CaH4S2Br2 (C2/m)

This crystal was derived from MgH4O2I2 (C2/m; itself a constructed crystal) by replacing I by Br, then replacing Mg by Ca, then replacing O by S.

HSE06: hybrid DFT (our DFT code), gave the structure
r2SCAN: meta-GGA DFT (our DFT code), relaxed for itself
MACE-MPA-0+D3(BJ): machine-learned potential, relaxed for itself

Computing times, on virtual CPUs of a shared AMD EPYC server
Method | k-points | One run
HSE06 (our DFT code) | 3×3×5 | 50 s on 1 CPU
r2SCAN (our DFT code) | 3×3×5 | 24 s on 1 CPU
B3LYP (our DFT code) | 2×2×4 | 37 s on 1 CPU
HSE06+BSE (VASP) | 4×4×7 | not given
MACE-MPA-0+D3(BJ) | n/a | under 1 s on 1 CPU
One run is the wall time to compute the 9-atom cell from scratch, at fixed geometry with those k-points, plus any analysis of its bands, orbitals and charges, which differs between methods. Semilocal runs correct the energies, forces and stresses of B3LYP (our DFT code) for a coarse k-mesh, and a single run's time leaves them out. The time of a method with +BSE in its name includes its semilocal bands and screening, but not the run whose gap it borrows.

The cell's proportions changed by 59% as it relaxed. A machine-learned potential finds that this structure, once disturbed, distorts and gains at least 36 meV per atom. The formation energy's elemental references include the Br2 molecule and the S8 molecule. A review of the runs doubts the band gap from B3LYP (our DFT code), as the step to a band edge, which was taken from another method's bands, may not hold here.

data_CaH4S2Br2
_symmetry_space_group_name_H-M 'C2/m'
_symmetry_Int_Tables_number 12
_cell_length_a 8.713
_cell_length_b 11.735
_cell_length_c 4.195
_cell_angle_alpha 90
_cell_angle_beta 99.28
_cell_angle_gamma 90
loop_
_atom_site_label
_atom_site_fract_x
_atom_site_fract_y
_atom_site_fract_z
H1 0.0916 0.3286 0.1798
S1 0 0.2525 0
Ca1 0 0 0
Br1 0.2267 0 0.5674

At 0 K, HSE06 finds it unstable, with imaginary vibration at the zone centre (down to 260i cm⁻¹).

Method | Band gap (eV) | Formation energy (eV/atom) | Volume per atom (Å³) | Harmonic-mean electron mass (m_e)
HSE06 | 5.25 | −0.845 | 23.52 | n/a
r2SCAN | 4.06 | −0.890 | 21.68 | 0.810
MACE-MPA-0+D3(BJ) | n/a | −0.942 | 19.38 | n/a

In HSE06 the gap is indirect. The hybrid B3LYP in our DFT code disagrees on the volume per atom, giving 25.80 Å³. TM in the program VASP has no result, as it relaxes the crystal to another structure. Excitons were added by the Bethe-Salpeter equation (HSE06+BSE, in VASP), on PBEsol bands moved rigidly to the gap of HSE06. In tests, such excitons' binding energies lay up to 35% above those of published calculations. The ions are held still. In a polar crystal their screening weakens the real binding, at times severalfold if it is well under 1 eV. The equation's k-mesh and limited bands can put its refractive index 5% off, or 10% near the absorption edge. HSE06's gap is often 1 to 3 eV too narrow in a wide-gap crystal, and about 1 eV in a thin film, which puts the excitons too low by as much, and an index up to 15% too high. In HSE06+BSE, the lowest direct exciton's binding energy is 1.99 eV, the lowest bright exciton's energy is 4.63 eV and the mean refractive index at 589 nm is 1.86. The binding energy counts from the smallest direct gap, and that exciton is dark or weak.